Relaxed surfaces of SbPd6Hg2 (Cmmm)

Miller indices refer to the conventional cell with roughly a = 4.0 Å, b = 18.7 Å, c = 4.1 Å. A slab's termination, or an adsorbate's site, needn't be the most stable one. Unless it was free, the lattice is the bulk crystal's, which may come from another functional.

A (010) slab (4 Hg, 12 Pd and 2 Sb atoms), relaxed in r2SCAN:
18
Lattice="3.9652 0 0 0 4.1674 0 0 0 31.2564" pbc="T T F"
Hg 1.983 2.084 7.129
Pd 0 0 7.3
Pd 1.983 0 9.189
Pd 0 2.084 9.238
Sb 0 0 10.886
Pd 0 2.084 12.53
Pd 1.983 0 12.603
Hg 1.983 2.084 14.522
Pd 0 0 14.635
Pd 0 2.084 16.622
Hg 1.983 0 16.735
Pd 0 0 18.727
Pd 1.983 2.084 18.654
Sb 0 2.084 20.371
Pd 0 0 22.018
Pd 1.983 2.084 22.067
Pd 0 2.084 23.956
Hg 1.983 0 24.127

A (041) slab (8 Hg, 24 Pd and 4 Sb atoms), relaxed in r2SCAN:
36
Lattice="4.1674 0 0 -2.0837 12.3721 0 0 0 25.5089" pbc="T T F"
Hg 0 11.473 7.327
Pd -0.001 8.645 7.458
Pd 2.084 1.806 7.851
Pd 2.084 4.657 7.896
Sb 2.083 7.257 8.026
Pd 2.083 9.981 8.561
Pd 0 0.33 8.926
Hg 0 3.228 8.946
Pd 0 6.05 9.184
Pd -0.001 11.091 10.19
Hg 2.084 1.512 10.578
Pd 2.083 4.373 10.652
Pd 2.083 7.245 10.675
Sb 2.082 9.818 11.15
Pd 0.001 0.001 11.758
Pd -0.001 2.862 11.972
Hg -0.001 5.756 11.99
Pd -0.001 8.556 12.156
Pd 2.085 1.275 13.353
Hg 2.084 4.075 13.519
Pd 2.084 6.969 13.537
Pd 2.083 9.83 13.75
Sb 0.001 0.013 14.359
Pd 0 2.586 14.834
Pd 0.001 5.457 14.857
Hg 0 8.319 14.931
Pd 0.001 11.111 15.318
Pd 2.084 3.78 16.325
Hg 2.084 6.603 16.563
Pd 2.084 9.5 16.583
Pd 2.084 12.222 16.948
Sb 0.001 2.573 17.483
Pd 0 5.174 17.613
Pd 0 8.024 17.657
Pd 2.085 1.186 18.051
Hg 0 10.729 18.181
